Relaxed structures: InAs/In0.3125Al0.6875As0.3125Sb0.6875 on In0.625Al0.375As(001)

Each layer is strained to the substrate's lattice, and an alloy is one quasirandom cell.

A superlattice of the two layers (Al17As30In31Sb18), relaxed in r2SCAN:
96
Lattice="8.3835 0 0 0 8.3835 0 0 0 37.7219" pbc="T T T"
In 4.21 4.218 0.793
In 8.364 4.198 0.762
In 0.012 8.382 0.817
In 4.179 8.36 0.801
As 2.087 4.209 2.327
As 6.283 0.004 2.354
As 6.295 4.191 2.358
As 2.1 8.369 2.378
In 2.098 2.111 3.902
In 6.285 2.094 3.922
In 2.093 6.275 3.934
In 6.29 6.293 3.919
As 0.005 2.099 5.474
As 4.186 2.101 5.479
As 4.196 6.284 5.485
As 8.379 6.286 5.488
In 0.002 0.004 7.04
In 4.191 0.002 7.043
In 4.194 4.191 7.049
In 8.383 4.188 7.045
As 2.094 0 8.605
As 6.291 0.001 8.604
As 2.094 4.191 8.607
As 6.29 4.191 8.608
In 2.093 2.095 10.168
In 6.294 2.096 10.168
In 2.092 6.288 10.168
In 6.294 6.287 10.169
As 0.002 2.101 11.737
As 4.193 2.091 11.719
As 0.003 6.281 11.744
As 4.192 6.29 11.721
In 4.198 0 13.284
In 8.381 0.003 13.295
In 0.009 4.188 13.318
In 4.188 4.189 13.272
As 2.103 0.011 14.844
As 6.267 4.188 14.847
As 6.285 0 14.856
As 2.122 4.178 14.87
In 2.128 2.077 16.44
In 6.261 2.097 16.413
In 2.121 6.303 16.397
In 6.269 6.283 16.41
As 0.011 6.228 17.934
As 8.374 2.146 17.952
As 4.187 6.322 18.024
As 4.209 2.053 18.056
Al 0.013 4.194 19.287
Al 4.185 4.196 19.299
Al 4.252 8.366 19.45
In 8.347 8.372 19.472
Sb 6.291 4.269 20.836
Sb 2.097 4.177 20.896
As 6.187 8.3 20.96
Sb 2.199 0.024 21.126
Al 6.249 6.353 22.441
In 6.265 2.043 22.485
Al 2.106 2.191 22.628
Al 2.111 6.207 22.558
Sb 8.34 6.182 24.038
Sb 4.216 6.181 24.114
Sb 0.03 2.204 24.225
Sb 4.152 2.218 24.256
In 0.048 8.316 25.763
In 4.138 8.348 25.817
Al 4.298 4.249 25.902
Al 8.282 4.27 25.86
As 6.299 4.337 27.331
Sb 2.09 4.233 27.395
Sb 6.307 8.271 27.489
Sb 2.067 8.36 27.623
In 6.347 2.238 28.912
Al 2.003 2.159 29.045
Al 6.286 6.152 29.018
Al 2.109 6.231 29.125
As 8.366 6.156 30.394
As 0.047 2.202 30.501
As 4.222 6.247 30.466
Sb 4.138 2.1 30.586
Al 0.028 4.214 31.892
In 8.33 8.337 31.913
Al 4.172 4.319 31.991
Al 4.281 8.224 31.985
Sb 6.319 4.286 33.469
As 6.218 8.258 33.48
Sb 2.07 4.234 33.566
Sb 2.178 8.342 33.583
In 6.258 1.996 35.027
Al 2.111 2.102 35.117
Al 6.292 6.38 35.054
Al 2.076 6.284 35.205
Sb 0.055 2.071 36.725
Sb 4.229 6.293 36.687
Sb 8.331 6.319 36.709
Sb 4.124 2.095 36.769
